Relaxed surfaces of In3GaN4 (Cm)

Miller indices refer to the conventional cell with roughly a = 12.8 Å, b = 3.5 Å, c = 6.1 Å, beta = 118.0°. A slab's termination, or an adsorbate's site, needn't be the most stable one. Unless it was free, the lattice is the bulk crystal's, which may come from another functional.

A (31-3) slab (6 Ga, 18 In and 24 N atoms), relaxed in r2SCAN with the first 16 atoms held:
48
Lattice="8.1838 0 0 0.5343 8.1853 0 0 0 23.1871" pbc="T T F"
N 1.98 6.715 10.627
In 8.1 0.074 10.736
N 2.409 3.26 10.718
In 4.363 4.075 10.733
In 0.961 4.814 10.712
Ga 4.778 0.689 10.76
N 5.811 2.442 10.831
N 6.656 7.436 10.761
N 3.627 0.568 12.356
N 4.59 5.298 12.446
In 3.142 6.853 12.441
N 0.119 1.289 12.489
In 2.098 2.112 12.464
Ga 6.959 2.728 12.488
In 6.544 6.113 12.462
N 7.992 4.48 12.56
N 6.729 7.319 7.101
N 5.67 2.673 7.219
N 2.224 3.374 7.267
In 4.954 0.746 7.427
In 4.173 4.081 7.371
In 8.695 7.926 7.387
N 2.056 6.553 7.482
Ga 1.235 4.872 7.68
N 0.199 1.205 8.918
In 2.158 2.034 8.937
In 6.941 2.783 8.924
N 7.954 4.683 8.908
In 6.444 6.241 8.927
N 4.486 5.417 9.015
Ga 3.164 6.871 9.049
N 3.614 0.417 9.118
N 5.811 2.615 14.096
In 4.804 0.723 14.165
In 4.273 4.133 14.243
Ga 0.953 4.792 14.245
N 6.768 7.339 14.212
N 2.282 3.33 14.271
N 1.938 6.524 14.25
In 8.698 8.178 14.288
Ga 3.352 6.829 15.557
In 7.209 2.806 15.711
N 3.494 0.364 15.806
In 2.071 1.849 15.82
N 8.053 4.695 15.84
In 6.447 5.995 15.817
N 4.461 5.402 15.949
N 0.141 1.125 16.1

A (111) slab (8 Ga, 24 In and 32 N atoms), relaxed in r2SCAN with the first 24 atoms held:
64
Lattice="6.9144 0 0 -3.4275 12.6868 0 0 0 24.9581" pbc="T T F"
N 0.082 0.971 10.779
N -1.632 7.314 10.779
N 3.334 0.907 10.946
N 1.62 7.251 10.946
N -0.045 4.524 11.227
N -1.759 10.868 11.227
N 3.454 4.391 11.27
N 1.741 10.734 11.27
In 5.162 4.208 12.508
In 1.703 4.32 12.45
In 3.448 10.551 12.508
In -0.011 10.663 12.45
In -0.011 1.323 12.906
Ga 3.398 1.32 12.939
In -1.725 7.666 12.906
Ga 1.685 7.663 12.939
N 1.803 2.374 13.419
N 0.089 8.717 13.419
N 5.055 2.31 13.586
N 3.341 8.654 13.586
N 5.175 5.794 13.91
N 1.676 5.927 13.867
N 3.462 12.137 13.91
N -0.038 12.271 13.867
In 3.544 7.899 6.895
In -0.06 7.784 6.97
In 1.734 4.954 7.929
In 0.016 11.381 7.921
N 3.572 6.039 8.122
Ga 5.187 4.994 8.186
Ga 3.465 11.283 8.156
N 1.872 12.223 8.159
N -0.095 6.019 8.364
N 1.736 3.025 8.535
N 0.022 9.317 8.509
N 3.442 9.391 8.542
N -1.823 12.131 8.462
N 5.148 3.24 8.639
In 0.003 2.85 9.673
In 3.422 2.781 9.737
In 1.707 9.124 9.805
In -1.704 9.237 9.759
In 3.457 6.288 10.324
Ga -1.738 12.646 10.322
In 1.746 12.666 10.257
Ga -0.021 6.276 10.378
In 1.704 11.799 15.033
In -1.737 11.707 15.064
In 3.422 5.783 15.176
Ga 5.121 3.14 15.334
In -0.031 5.739 15.263
In 1.737 3.018 15.469
In 0.072 9.03 15.535
Ga 3.374 9.071 15.49
N -0.141 3.691 15.958
N 3.547 3.789 16.064
N -1.844 9.895 16.077
N 1.836 10.057 16.134
N 3.383 7.424 16.52
N 0.002 7.285 16.818
N 5.151 0.807 17.477
In -1.846 7.97 17.73
In 1.808 7.853 17.976
N 5.193 0.931 18.562
